Relaxed structures: I4/mmm NbPd3(001) on Pnma TiSi(110)

8 cells of NbPd3(001) on 3 of TiSi(110), with [100] along [1-10]; the film is strained by −4.0% and −4.5% in the plane and +4.6% along its normal. The learned potential PET-MAD placed the film on the substrate, for up to three pairs of terminations. DFT then relaxed up to 6 Å on each side of the interface, with the rest of the substrate held and the rest of the film rigid, and the same atoms of each slab alone.

The interface (24 Nb, 72 Pd, 48 Si and 48 Ti atoms), relaxed in r2SCAN+rVV10:
192
Lattice="0 7.4433 0 -14.9643 0 0 0 0 38.4" pbc="T T F"
Ti -13.018 5.649 7.303
Ti -8.03 5.649 7.303
Ti -3.042 5.649 7.303
Si -10.524 4.837 7.374
Si -5.536 4.837 7.374
Si -0.548 4.837 7.374
Si -13.182 0.673 7.598
Si -8.194 0.673 7.598
Si -3.206 0.673 7.598
Ti -10.599 7.326 8.252
Ti -5.611 7.326 8.252
Ti -0.623 7.326 8.252
Ti -14.327 2.788 8.679
Ti -9.339 2.788 8.679
Ti -4.351 2.788 8.679
Si -11.782 2.088 8.849
Si -6.794 2.088 8.849
Si -1.806 2.088 8.849
Si -14.282 5.229 9.362
Si -9.294 5.229 9.362
Si -4.306 5.229 9.362
Ti -11.848 4.489 9.736
Ti -6.86 4.489 9.736
Ti -1.872 4.489 9.736
Ti -13.114 7.371 10.181
Ti -8.126 7.371 10.181
Ti -3.138 7.371 10.181
Si -10.722 6.614 10.644
Si -5.734 6.614 10.644
Si -0.746 6.614 10.644
Si -13.161 2.362 10.877
Si -8.173 2.362 10.877
Si -3.185 2.362 10.877
Ti -10.61 1.622 11.282
Ti -5.622 1.622 11.282
Ti -0.634 1.622 11.282
Ti -14.329 4.475 11.788
Ti -9.341 4.475 11.788
Ti -4.353 4.475 11.788
Si -11.75 3.738 12.185
Si -6.762 3.738 12.185
Si -1.774 3.738 12.185
Si -14.242 6.939 12.455
Si -9.254 6.939 12.455
Si -4.266 6.939 12.455
Ti -11.831 6.191 12.872
Ti -6.843 6.191 12.872
Ti -1.855 6.191 12.872
Ti -13.11 1.627 13.342
Ti -8.121 1.627 13.342
Ti -3.133 1.627 13.342
Si -10.699 0.867 13.774
Si -5.71 0.863 13.755
Si -0.714 0.866 13.78
Si -8.198 4.088 14.033
Si -3.192 4.104 14.048
Si -13.179 4.108 14.051
Ti -5.608 3.345 14.384
Ti -10.605 3.354 14.411
Ti -0.626 3.354 14.432
Ti -9.364 6.199 14.92
Ti -14.323 6.219 14.981
Ti -4.333 6.223 14.969
Si -6.753 5.455 15.315
Si -11.766 5.46 15.41
Si -1.797 5.468 15.393
Si -14.212 1.237 15.61
Si -9.232 1.206 15.612
Si -4.232 1.234 15.566
Ti -11.822 0.462 16.131
Ti -6.817 0.458 16.096
Ti -1.844 0.469 16.136
Ti -13.115 3.392 16.508
Ti -8.132 3.378 16.482
Ti -3.131 3.359 16.482
Si -10.671 2.659 16.802
Si -5.675 2.653 16.76
Si -0.662 2.657 16.854
Si -8.177 5.854 17.15
Si -3.187 5.732 17.416
Si -13.17 5.796 17.394
Ti -5.677 5.043 17.573
Ti -0.655 5.071 17.649
Ti -10.6 5.098 17.73
Ti -4.372 0.601 17.981
Ti -9.389 0.444 18.08
Ti -14.335 0.576 18.053
Si -6.649 7.076 18.709
Si -1.792 7.187 18.715
Ti -6.946 2.192 18.771
Ti -2.035 2.316 18.837
Si -9.356 2.833 18.783
Si -4.541 3.106 18.843
Si -11.892 7.258 18.788
Ti -11.893 2.307 18.874
Si -14.285 3.034 18.855
Nb -8.322 5.031 19.525
Pd -4.208 6.492 20.003
Pd -14.724 6.545 20.207
Pd -10.697 6.288 20.492
Pd -10.583 3.725 20.653
Nb -13.043 4.725 20.697
Nb -5.904 4.734 20.696
Pd -7.822 7.333 20.714
Pd -0.527 3.126 20.832
Nb -2.05 5.364 20.849
Nb -10.04 1.245 20.937
Nb -13.306 1.321 20.886
Nb -5.505 1.287 20.908
Pd -3.495 3.102 20.915
Nb -2.045 0.819 21.042
Pd -7.856 2.826 20.998
Pd -13.26 6.779 22.744
Pd -7.73 4.973 22.801
Pd -0.189 5.01 22.828
Pd -5.794 6.785 22.791
Pd -13.318 3.126 22.882
Pd -5.795 3.099 22.924
Pd -11.427 4.929 22.93
Pd -3.921 4.972 22.894
Pd -11.51 1.24 23.024
Pd -3.914 1.213 23.017
Pd -0.168 1.189 22.954
Pd -9.599 6.832 22.96
Pd -7.667 1.196 23.087
Pd -9.594 3.051 23.095
Pd -2.019 3.093 23.116
Pd -2.064 6.787 23.127
Pd -13.315 1.222 25.038
Pd -9.568 1.199 25.049
Pd -5.795 1.222 25.035
Nb -7.684 3.094 25.016
Nb -3.938 3.097 25.037
Nb -0.189 3.091 25.033
Pd -5.828 4.946 24.981
Pd -13.302 4.952 24.994
Pd -9.542 4.969 25.027
Nb -11.44 6.792 25.001
Nb -7.67 6.784 24.987
Nb -0.162 6.794 25.037
Pd -2.059 1.21 25.079
Nb -11.437 3.099 25.05
Pd -2.057 4.95 25.064
Nb -3.972 6.79 25.054
Pd -11.423 1.221 27.111
Pd -7.682 1.221 27.111
Pd -3.941 1.221 27.111
Pd -0.2 1.221 27.111
Pd -13.293 3.082 27.112
Pd -9.552 3.082 27.112
Pd -5.811 3.082 27.112
Pd -2.07 3.082 27.112
Pd -11.423 4.942 27.111
Pd -7.682 4.942 27.111
Pd -3.941 4.942 27.111
Pd -0.2 4.942 27.111
Pd -13.293 6.803 27.112
Pd -9.552 6.803 27.112
Pd -5.811 6.803 27.112
Pd -2.07 6.803 27.112
Nb -13.295 1.221 29.197
Nb -9.554 1.221 29.197
Nb -5.813 1.221 29.197
Nb -2.072 1.221 29.197
Pd -11.426 3.084 29.197
Pd -7.685 3.084 29.197
Pd -3.944 3.084 29.197
Pd -0.203 3.084 29.197
Nb -13.295 4.942 29.197
Nb -9.554 4.942 29.197
Nb -5.813 4.942 29.197
Nb -2.072 4.942 29.197
Pd -11.426 6.805 29.197
Pd -7.685 6.805 29.197
Pd -3.944 6.805 29.197
Pd -0.203 6.805 29.197
Pd -11.424 1.222 31.169
Pd -7.683 1.222 31.169
Pd -3.941 1.222 31.169
Pd -0.2 1.222 31.169
Pd -13.294 3.083 31.166
Pd -9.553 3.083 31.166
Pd -5.812 3.083 31.166
Pd -2.071 3.083 31.166
Pd -11.424 4.944 31.169
Pd -7.683 4.944 31.169
Pd -3.941 4.944 31.169
Pd -0.2 4.944 31.169
Pd -13.294 6.805 31.166
Pd -9.553 6.805 31.166
Pd -5.812 6.805 31.166
Pd -2.071 6.805 31.166

The strained slab of I4/mmm NbPd3(001) alone (24 Nb and 72 Pd atoms), relaxed in r2SCAN+rVV10:
96
Lattice="0 7.4433 0 -14.9643 0 0 0 0 24" pbc="T T F"
Nb -13.297 1.175 6.842
Nb -9.556 1.175 6.842
Nb -5.815 1.175 6.842
Nb -2.074 1.175 6.842
Pd -11.428 3.037 6.838
Pd -7.687 3.037 6.838
Pd -3.946 3.037 6.838
Pd -0.205 3.037 6.838
Nb -13.297 4.896 6.842
Nb -9.556 4.896 6.842
Nb -5.815 4.896 6.842
Nb -2.074 4.896 6.842
Pd -11.428 6.758 6.838
Pd -7.687 6.758 6.838
Pd -3.946 6.758 6.838
Pd -0.205 6.758 6.838
Pd -11.427 1.176 8.913
Pd -7.686 1.176 8.913
Pd -3.945 1.176 8.913
Pd -0.204 1.176 8.913
Pd -13.298 3.036 8.908
Pd -9.557 3.036 8.908
Pd -5.816 3.036 8.908
Pd -2.075 3.036 8.908
Pd -11.427 4.897 8.913
Pd -7.686 4.897 8.913
Pd -3.945 4.897 8.913
Pd -0.204 4.897 8.913
Pd -13.298 6.758 8.908
Pd -9.557 6.758 8.908
Pd -5.816 6.758 8.908
Pd -2.075 6.758 8.908
Pd -13.298 1.176 11.007
Pd -9.557 1.176 11.007
Pd -5.816 1.176 11.007
Pd -2.074 1.176 11.007
Nb -11.427 3.036 11.009
Nb -7.686 3.036 11.009
Nb -3.945 3.036 11.009
Nb -0.204 3.036 11.009
Pd -13.298 4.897 11.007
Pd -9.557 4.897 11.007
Pd -5.816 4.897 11.007
Pd -2.074 4.897 11.007
Nb -11.427 6.758 11.009
Nb -7.686 6.758 11.009
Nb -3.945 6.758 11.009
Nb -0.204 6.758 11.009
Pd -11.427 1.175 13.081
Pd -7.686 1.175 13.081
Pd -3.945 1.175 13.081
Pd -0.203 1.175 13.081
Pd -13.297 3.036 13.082
Pd -9.556 3.036 13.082
Pd -5.815 3.036 13.082
Pd -2.074 3.036 13.082
Pd -11.427 4.896 13.081
Pd -7.686 4.896 13.081
Pd -3.945 4.896 13.081
Pd -0.203 4.896 13.081
Pd -13.297 6.758 13.082
Pd -9.556 6.758 13.082
Pd -5.815 6.758 13.082
Pd -2.074 6.758 13.082
Nb -13.299 1.175 15.167
Nb -9.558 1.175 15.167
Nb -5.817 1.175 15.167
Nb -2.076 1.175 15.167
Pd -11.43 3.038 15.166
Pd -7.688 3.038 15.166
Pd -3.947 3.038 15.166
Pd -0.206 3.038 15.166
Nb -13.299 4.896 15.167
Nb -9.558 4.896 15.167
Nb -5.817 4.896 15.167
Nb -2.076 4.896 15.167
Pd -11.43 6.759 15.166
Pd -7.688 6.759 15.166
Pd -3.947 6.759 15.166
Pd -0.206 6.759 15.166
Pd -11.427 1.176 17.138
Pd -7.686 1.176 17.138
Pd -3.945 1.176 17.138
Pd -0.204 1.176 17.138
Pd -13.298 3.037 17.136
Pd -9.557 3.037 17.136
Pd -5.816 3.037 17.136
Pd -2.075 3.037 17.136
Pd -11.427 4.898 17.138
Pd -7.686 4.898 17.138
Pd -3.945 4.898 17.138
Pd -0.204 4.898 17.138
Pd -13.298 6.759 17.136
Pd -9.557 6.759 17.136
Pd -5.816 6.759 17.136
Pd -2.075 6.759 17.136

The interface (24 Nb, 72 Pd, 48 Si and 48 Ti atoms), relaxed in r2SCAN+rVV10:
192
Lattice="0 7.4433 0 -14.9643 0 0 0 0 38.4" pbc="T T F"
Si -13.129 0.611 7.091
Si -8.141 0.611 7.091
Si -3.152 0.611 7.091
Ti -10.615 0.014 7.708
Ti -5.627 0.014 7.708
Ti -0.639 0.014 7.708
Ti -14.362 2.746 8.209
Ti -9.374 2.746 8.209
Ti -4.386 2.746 8.209
Si -11.831 2.145 8.292
Si -6.843 2.145 8.292
Si -1.855 2.145 8.292
Si -14.331 5.261 8.562
Si -9.343 5.261 8.562
Si -4.355 5.261 8.562
Ti -11.873 4.509 9.22
Ti -6.884 4.509 9.22
Ti -1.896 4.509 9.22
Ti -13.111 7.362 9.619
Ti -8.123 7.362 9.619
Ti -3.135 7.362 9.619
Si -10.696 6.593 10.039
Si -5.708 6.593 10.039
Si -0.72 6.593 10.039
Si -13.149 2.371 10.343
Si -8.161 2.371 10.343
Si -3.172 2.371 10.343
Ti -10.604 1.622 10.717
Ti -5.616 1.622 10.717
Ti -0.628 1.622 10.717
Ti -14.319 4.509 11.158
Ti -9.331 4.509 11.158
Ti -4.343 4.509 11.158
Si -11.732 3.751 11.624
Si -6.744 3.751 11.624
Si -1.756 3.751 11.624
Si -14.239 6.955 11.891
Si -9.251 6.955 11.891
Si -4.263 6.955 11.891
Ti -11.835 6.202 12.311
Ti -6.847 6.202 12.311
Ti -1.859 6.202 12.311
Ti -13.11 1.627 12.763
Ti -8.121 1.627 12.763
Ti -3.133 1.627 12.763
Si -10.698 0.879 13.18
Si -5.71 0.879 13.18
Si -0.722 0.879 13.18
Si -13.192 4.101 13.459
Si -8.204 4.101 13.459
Si -3.216 4.101 13.459
Ti -10.616 3.353 13.876
Ti -5.627 3.353 13.876
Ti -0.639 3.353 13.876
Ti -14.342 6.217 14.321
Ti -9.339 6.238 14.327
Ti -4.352 6.238 14.331
Si -11.771 5.501 14.718
Si -1.786 5.481 14.741
Si -6.755 5.491 14.755
Si -14.209 1.215 15.051
Si -9.24 1.249 15.075
Si -4.257 1.246 15.068
Ti -6.82 0.521 15.506
Ti -1.826 0.486 15.535
Ti -11.799 0.482 15.585
Ti -13.091 3.379 15.936
Ti -8.11 3.413 15.941
Ti -3.122 3.382 15.947
Si -10.681 2.639 16.335
Si -0.658 2.612 16.277
Si -5.676 2.658 16.357
Si -13.173 5.876 16.573
Si -8.186 5.945 16.574
Si -3.188 5.896 16.578
Ti -10.602 5.143 16.867
Ti -0.615 5.061 16.912
Ti -5.617 5.149 17.026
Ti -14.33 0.457 17.538
Ti -9.379 0.546 17.601
Ti -4.385 0.483 17.557
Si -6.826 7.287 18.081
Si -9.324 3.043 18.242
Si -1.754 7.072 18.238
Ti -1.9 2.222 18.338
Si -14.319 2.827 18.312
Si -11.852 7.146 18.27
Si -4.308 2.848 18.409
Ti -11.843 2.354 18.547
Ti -6.903 2.37 18.537
Ti -13.176 4.958 18.87
Ti -3.217 5.059 18.873
Ti -8.144 5.176 18.898
Si -10.598 4.816 19.244
Si -0.857 4.434 19.285
Si -5.693 4.456 19.425
Pd -3.334 0.671 20.143
Pd -8.102 0.585 20.235
Pd -0.55 0.837 20.231
Pd -10.918 0.714 20.467
Nb -5.772 6.823 20.456
Nb -13.17 6.94 20.833
Nb -9.43 2.853 20.911
Nb -5.463 2.19 20.984
Nb -13.364 2.277 20.987
Nb -2.053 2.918 21.098
Pd -7.244 4.333 21.145
Pd -11.788 4.441 21.106
Nb -1.851 6.181 21.134
Pd -14.58 4.645 21.174
Pd -4.13 4.556 21.23
Nb -9.483 6.073 21.252
Pd -1.943 0.766 22.93
Pd -9.442 0.726 22.952
Pd -11.318 2.543 23.032
Pd -7.549 6.309 23.043
Pd -5.693 0.673 23.103
Pd -7.553 2.511 23.089
Pd -0.101 2.591 23.079
Pd -11.348 6.321 23.094
Pd -3.815 6.364 23.139
Pd -13.185 0.735 23.223
Pd -3.83 2.556 23.152
Pd -9.437 4.383 23.197
Pd -1.955 4.478 23.22
Pd -0.069 6.359 23.178
Pd -5.704 4.437 23.345
Pd -13.172 4.43 23.38
Nb -11.283 0.721 25.189
Nb -7.583 0.706 25.169
Nb -3.815 0.715 25.205
Nb -0.101 0.735 25.223
Pd -9.438 2.541 25.201
Pd -5.702 2.529 25.218
Pd -13.175 2.552 25.246
Pd -1.957 2.563 25.212
Nb -11.297 4.426 25.233
Nb -7.572 4.427 25.222
Nb -0.088 4.444 25.245
Nb -3.832 4.453 25.238
Pd -9.435 6.311 25.173
Pd -5.71 6.332 25.228
Pd -1.957 6.34 25.21
Pd -13.169 6.335 25.256
Pd -13.179 0.717 27.299
Pd -9.438 0.717 27.299
Pd -5.697 0.717 27.299
Pd -1.955 0.717 27.299
Pd -11.308 2.578 27.298
Pd -7.567 2.578 27.298
Pd -3.826 2.578 27.298
Pd -0.085 2.578 27.298
Pd -13.179 4.439 27.299
Pd -9.438 4.439 27.299
Pd -5.697 4.439 27.299
Pd -1.955 4.439 27.299
Pd -11.308 6.3 27.298
Pd -7.567 6.3 27.298
Pd -3.826 6.3 27.298
Pd -0.085 6.3 27.298
Pd -11.311 0.719 29.384
Pd -7.57 0.719 29.384
Pd -3.829 0.719 29.384
Pd -0.088 0.719 29.384
Nb -13.181 2.578 29.384
Nb -9.44 2.578 29.384
Nb -5.699 2.578 29.384
Nb -1.958 2.578 29.384
Pd -11.311 4.441 29.384
Pd -7.57 4.441 29.384
Pd -3.829 4.441 29.384
Pd -0.088 4.441 29.384
Nb -13.181 6.3 29.384
Nb -9.44 6.3 29.384
Nb -5.699 6.3 29.384
Nb -1.958 6.3 29.384
Pd -13.18 0.719 31.353
Pd -9.438 0.719 31.353
Pd -5.697 0.719 31.353
Pd -1.956 0.719 31.353
Pd -11.309 2.579 31.355
Pd -7.568 2.579 31.355
Pd -3.827 2.579 31.355
Pd -0.086 2.579 31.355
Pd -13.18 4.44 31.353
Pd -9.438 4.44 31.353
Pd -5.697 4.44 31.353
Pd -1.956 4.44 31.353
Pd -11.309 6.301 31.355
Pd -7.568 6.301 31.355
Pd -3.827 6.301 31.355
Pd -0.086 6.301 31.355

The interface (24 Nb, 72 Pd, 48 Si and 48 Ti atoms), relaxed in r2SCAN+rVV10:
192
Lattice="0 7.4433 0 -14.9643 0 0 0 0 38.4" pbc="T T F"
Si -13.129 0.611 7.119
Si -8.141 0.611 7.119
Si -3.152 0.611 7.119
Ti -10.615 0.014 7.736
Ti -5.627 0.014 7.736
Ti -0.639 0.014 7.736
Ti -14.362 2.746 8.237
Ti -9.374 2.746 8.237
Ti -4.386 2.746 8.237
Si -11.831 2.145 8.32
Si -6.843 2.145 8.32
Si -1.855 2.145 8.32
Si -14.331 5.261 8.59
Si -9.343 5.261 8.59
Si -4.355 5.261 8.59
Ti -11.873 4.509 9.248
Ti -6.884 4.509 9.248
Ti -1.896 4.509 9.248
Ti -13.111 7.362 9.647
Ti -8.123 7.362 9.647
Ti -3.135 7.362 9.647
Si -10.696 6.593 10.067
Si -5.708 6.593 10.067
Si -0.72 6.593 10.067
Si -13.149 2.371 10.371
Si -8.161 2.371 10.371
Si -3.172 2.371 10.371
Ti -10.604 1.622 10.745
Ti -5.616 1.622 10.745
Ti -0.628 1.622 10.745
Ti -14.319 4.509 11.186
Ti -9.331 4.509 11.186
Ti -4.343 4.509 11.186
Si -11.732 3.751 11.652
Si -6.744 3.751 11.652
Si -1.756 3.751 11.652
Si -14.239 6.955 11.919
Si -9.251 6.955 11.919
Si -4.263 6.955 11.919
Ti -11.835 6.202 12.339
Ti -6.847 6.202 12.339
Ti -1.859 6.202 12.339
Ti -13.11 1.627 12.791
Ti -8.121 1.627 12.791
Ti -3.133 1.627 12.791
Si -10.698 0.879 13.208
Si -5.71 0.879 13.208
Si -0.722 0.879 13.208
Si -13.192 4.101 13.487
Si -8.204 4.101 13.487
Si -3.216 4.101 13.487
Ti -10.616 3.353 13.905
Ti -5.627 3.353 13.905
Ti -0.639 3.353 13.905
Ti -14.319 6.243 14.344
Ti -9.346 6.233 14.348
Ti -4.349 6.246 14.35
Si -6.758 5.495 14.737
Si -11.742 5.468 14.788
Si -1.759 5.494 14.776
Si -14.245 1.285 15.035
Si -9.248 1.243 15.09
Si -4.263 1.262 15.094
Ti -11.833 0.503 15.501
Ti -6.816 0.522 15.511
Ti -1.847 0.535 15.515
Ti -13.094 3.361 16.037
Ti -8.101 3.385 16.002
Ti -3.112 3.399 15.978
Si -10.643 2.618 16.409
Si -5.669 2.644 16.412
Si -0.682 2.644 16.395
Si -8.173 5.901 16.541
Si -13.211 5.848 16.575
Si -3.173 5.944 16.578
Ti -5.593 5.138 16.934
Ti -0.639 5.11 17.045
Ti -10.603 5.098 17.061
Ti -14.396 0.48 17.396
Ti -9.386 0.429 17.568
Ti -4.352 0.534 17.606
Si -11.887 7.242 18.006
Si -1.786 7.214 18.148
Si -6.882 7.29 18.051
Si -4.342 3.071 18.348
Si -9.241 2.793 18.418
Si -14.301 2.782 18.478
Ti -11.809 2.25 18.644
Ti -1.956 2.28 18.619
Ti -6.767 2.307 18.699
Ti -8.08 4.965 18.775
Ti -13.151 5.115 18.927
Ti -3.13 5.2 18.887
Si -5.664 5.704 19.318
Si -0.706 4.392 19.463
Si -10.328 6.123 19.456
Pd -13.477 0.39 19.785
Pd -10.378 3.938 20.217
Pd -2.598 0.299 20.373
Pd -6.376 0.284 20.614
Pd -4.452 2.234 20.667
Pd -0.517 1.952 20.894
Pd -8.304 2.304 20.858
Pd -6.37 4.094 20.907
Pd -0.464 6.258 20.89
Pd -10.139 0.432 20.954
Pd -2.454 3.988 21.049
Pd -13.847 4.034 21.145
Pd -8.34 5.889 21.06
Pd -12.088 2.168 21.196
Pd -4.358 5.899 21.16
Pd -12.031 5.952 21.153
Pd -2.599 2.037 22.83
Pd -6.315 2.148 22.793
Nb -4.492 0.346 23.008
Nb -8.239 0.405 23.03
Pd -10.088 2.287 22.965
Nb -8.181 4.04 23.04
Nb -4.431 4.016 23.049
Pd -10.081 5.902 23.037
Pd -6.388 5.967 22.96
Pd -2.499 5.97 22.959
Nb -11.956 0.35 23.114
Nb -0.692 0.335 23.078
Pd -13.859 2.152 23.12
Nb -0.754 4.031 23.098
Nb -11.963 4.068 23.132
Pd -13.851 5.96 23.076
Pd -10.075 0.347 25.101
Pd -2.615 0.331 25.089
Pd -6.337 0.35 25.069
Pd -8.198 2.196 25.098
Pd -4.472 2.192 25.086
Pd -0.764 2.199 25.135
Pd -6.341 4.05 25.066
Pd -13.828 4.056 25.147
Pd -10.065 4.058 25.13
Pd -2.619 4.051 25.101
Pd -8.198 5.928 25.11
Pd -4.48 5.917 25.075
Pd -0.747 5.906 25.145
Pd -13.834 0.333 25.165
Pd -11.944 2.198 25.151
Pd -11.946 5.921 25.153
Pd -11.955 0.337 27.228
Pd -8.214 0.337 27.228
Pd -4.473 0.337 27.228
Pd -0.732 0.337 27.228
Nb -13.827 2.196 27.19
Nb -10.086 2.196 27.19
Nb -6.345 2.196 27.19
Nb -2.604 2.196 27.19
Pd -11.955 4.058 27.228
Pd -8.214 4.058 27.228
Pd -4.473 4.058 27.228
Pd -0.732 4.058 27.228
Nb -13.827 5.917 27.19
Nb -10.086 5.917 27.19
Nb -6.345 5.917 27.19
Nb -2.604 5.917 27.19
Pd -13.825 0.335 29.299
Pd -10.084 0.335 29.299
Pd -6.343 0.335 29.299
Pd -2.602 0.335 29.299
Pd -11.954 2.196 29.302
Pd -8.213 2.196 29.302
Pd -4.472 2.196 29.302
Pd -0.731 2.196 29.302
Pd -13.825 4.057 29.299
Pd -10.084 4.057 29.299
Pd -6.343 4.057 29.299
Pd -2.602 4.057 29.299
Pd -11.954 5.918 29.302
Pd -8.213 5.918 29.302
Pd -4.472 5.918 29.302
Pd -0.731 5.918 29.302
Nb -11.958 0.335 31.354
Nb -8.216 0.335 31.354
Nb -4.476 0.335 31.354
Nb -0.734 0.335 31.354
Pd -13.83 2.199 31.357
Pd -10.089 2.199 31.357
Pd -6.348 2.199 31.357
Pd -2.607 2.199 31.357
Nb -11.958 4.057 31.354
Nb -8.216 4.057 31.354
Nb -4.476 4.057 31.354
Nb -0.734 4.057 31.354
Pd -13.83 5.921 31.357
Pd -10.089 5.921 31.357
Pd -6.348 5.921 31.357
Pd -2.607 5.921 31.357

The strained slab of I4/mmm NbPd3(001) alone (24 Nb and 72 Pd atoms), relaxed in r2SCAN+rVV10:
96
Lattice="0 7.4433 0 -14.9643 0 0 0 0 24" pbc="T T F"
Pd -13.832 0.337 6.837
Pd -10.091 0.337 6.837
Pd -6.35 0.337 6.837
Pd -2.609 0.337 6.837
Pd -11.962 2.198 6.84
Pd -8.221 2.198 6.84
Pd -4.48 2.198 6.84
Pd -0.739 2.198 6.84
Pd -13.832 4.059 6.837
Pd -10.091 4.059 6.837
Pd -6.35 4.059 6.837
Pd -2.609 4.059 6.837
Pd -11.962 5.919 6.84
Pd -8.221 5.919 6.84
Pd -4.48 5.919 6.84
Pd -0.739 5.919 6.84
Nb -11.962 0.337 8.834
Nb -8.22 0.337 8.834
Nb -4.479 0.337 8.834
Nb -0.738 0.337 8.834
Pd -13.832 2.198 8.79
Pd -10.091 2.198 8.79
Pd -6.35 2.198 8.79
Pd -2.609 2.198 8.79
Nb -11.962 4.059 8.834
Nb -8.22 4.059 8.834
Nb -4.479 4.059 8.834
Nb -0.738 4.059 8.834
Pd -13.832 5.92 8.79
Pd -10.091 5.92 8.79
Pd -6.35 5.92 8.79
Pd -2.609 5.92 8.79
Pd -13.832 0.337 10.916
Pd -10.091 0.337 10.916
Pd -6.35 0.337 10.916
Pd -2.609 0.337 10.916
Pd -11.962 2.198 10.921
Pd -8.221 2.198 10.921
Pd -4.48 2.198 10.921
Pd -0.739 2.198 10.921
Pd -13.832 4.058 10.916
Pd -10.091 4.058 10.916
Pd -6.35 4.058 10.916
Pd -2.609 4.058 10.916
Pd -11.962 5.919 10.921
Pd -8.221 5.919 10.921
Pd -4.48 5.919 10.921
Pd -0.739 5.919 10.921
Pd -11.961 0.337 13.01
Pd -8.22 0.337 13.01
Pd -4.479 0.337 13.01
Pd -0.738 0.337 13.01
Nb -13.833 2.196 12.972
Nb -10.092 2.196 12.972
Nb -6.351 2.196 12.972
Nb -2.61 2.196 12.972
Pd -11.961 4.059 13.01
Pd -8.22 4.059 13.01
Pd -4.479 4.059 13.01
Pd -0.738 4.059 13.01
Nb -13.833 5.918 12.972
Nb -10.092 5.918 12.972
Nb -6.351 5.918 12.972
Nb -2.61 5.918 12.972
Pd -13.831 0.336 15.081
Pd -10.09 0.336 15.081
Pd -6.349 0.336 15.081
Pd -2.607 0.336 15.081
Pd -11.96 2.197 15.084
Pd -8.219 2.197 15.084
Pd -4.478 2.197 15.084
Pd -0.737 2.197 15.084
Pd -13.831 4.057 15.081
Pd -10.09 4.057 15.081
Pd -6.349 4.057 15.081
Pd -2.607 4.057 15.081
Pd -11.96 5.919 15.084
Pd -8.219 5.919 15.084
Pd -4.478 5.919 15.084
Pd -0.737 5.919 15.084
Nb -11.964 0.336 17.136
Nb -8.223 0.336 17.136
Nb -4.481 0.336 17.136
Nb -0.74 0.336 17.136
Pd -13.836 2.2 17.138
Pd -10.095 2.2 17.138
Pd -6.354 2.2 17.138
Pd -2.613 2.2 17.138
Nb -11.964 4.058 17.136
Nb -8.223 4.058 17.136
Nb -4.481 4.058 17.136
Nb -0.74 4.058 17.136
Pd -13.836 5.922 17.138
Pd -10.095 5.922 17.138
Pd -6.354 5.922 17.138
Pd -2.613 5.922 17.138
